Relaxed surfaces of HoPt (Cmcm)

Miller indices refer to the conventional cell with roughly a = 3.6 Å, b = 10.6 Å, c = 4.5 Å. A slab's termination, or an adsorbate's site, needn't be the most stable one. Unless it was free, the lattice is the bulk crystal's, which may come from another functional.

A (010) slab (6 Ho and 6 Pt atoms), relaxed in r2SCAN:
12
Lattice="3.7218 0 0 0 4.4262 0 0 0 28.6756" pbc="T T F"
Ho 0 1.107 7.77
Pt 1.861 3.32 8.189
Pt 1.861 1.107 10.031
Ho 0 3.32 10.546
Ho 1.861 1.107 12.893
Pt 0 3.32 13.413
Pt 0 1.107 15.263
Ho 1.861 3.32 15.782
Ho 0 1.107 18.129
Pt 1.861 3.32 18.645
Pt 1.861 1.107 20.487
Ho 0 3.32 20.906

A (111) slab (12 Ho and 12 Pt atoms), relaxed in r2SCAN:
24
Lattice="5.5464 0 0 -1.2488 5.6466 0 0 0 29.97" pbc="T T F"
Pt 0.187 5.527 7.84
Ho 1.346 2.775 7.866
Ho 4.126 0.459 8.488
Pt 3.999 3.38 8.529
Pt 0.249 2.117 10.369
Ho 0.106 5.048 10.562
Ho 2.928 2.732 11.139
Pt 4.061 0.021 11.3
Pt 4.533 4.31 13.168
Ho 0.107 1.599 13.303
Ho 1.684 4.912 13.926
Pt 2.798 2.191 14.044
Pt 4.549 0.87 15.926
Ho 4.413 3.796 16.044
Ho 1.693 1.463 16.667
Pt 1.565 4.398 16.802
Pt 3.286 3.04 18.67
Ho 4.419 0.33 18.831
Ho 0.446 3.66 19.408
Pt 1.551 0.944 19.601
Pt 2.099 5.328 21.441
Ho 3.22 2.603 21.482
Ho 0.454 0.286 22.104
Pt 0.364 3.181 22.13

A (101) slab (16 Ho and 16 Pt atoms), relaxed in r2SCAN:
32
Lattice="5.783 0 0 0 10.4497 0 0 0 25.3101" pbc="T T F"
Ho 2.088 6.691 7.796
Ho 4.979 8.983 7.796
Pt 4.949 6.21 7.877
Pt 2.057 9.465 7.877
Pt 3.824 0.917 9.098
Ho 0.935 1.473 9.108
Ho 3.827 3.752 9.108
Pt 0.933 4.308 9.098
Pt 2.606 6.148 10.502
Pt 5.497 9.526 10.502
Ho 5.481 6.676 10.56
Ho 2.589 8.998 10.56
Pt 1.379 0.921 11.887
Ho 4.267 1.447 11.908
Ho 1.375 3.778 11.908
Pt 4.271 4.304 11.887
Pt 0.109 6.146 13.423
Ho 3.005 6.672 13.402
Ho 0.113 9.003 13.402
Pt 3.001 9.529 13.423
Pt 4.666 0.923 14.808
Ho 1.791 1.451 14.75
Ho 4.682 3.774 14.75
Pt 1.774 4.301 14.808
Pt 3.447 6.141 16.212
Ho 0.554 6.698 16.203
Ho 3.445 8.976 16.203
Pt 0.556 9.533 16.212
Pt 2.323 0.985 17.433
Pt 5.214 4.24 17.433
Ho 5.184 1.466 17.514
Ho 2.292 3.758 17.514

A (110) slab (8 Ho and 8 Pt atoms), relaxed in r2SCAN:
16
Lattice="4.4262 0 0 0 5.5464 0 0 0 28.3961" pbc="T T F"
Ho 1.107 2.642 7.861
Pt 1.107 5.337 8.76
Pt 3.32 1.572 9.16
Ho 3.32 4.207 10.175
Ho 1.107 1.365 11.185
Pt 1.107 4.065 12.14
Pt 3.32 0.248 12.753
Ho 3.32 2.937 13.708
Ho 1.107 0.111 14.689
Pt 1.107 2.801 15.643
Pt 3.32 4.53 16.256
Ho 3.32 1.684 17.212
Ho 1.107 4.388 18.221
Pt 1.107 1.477 19.236
Pt 3.32 3.258 19.636
Ho 3.32 0.407 20.535
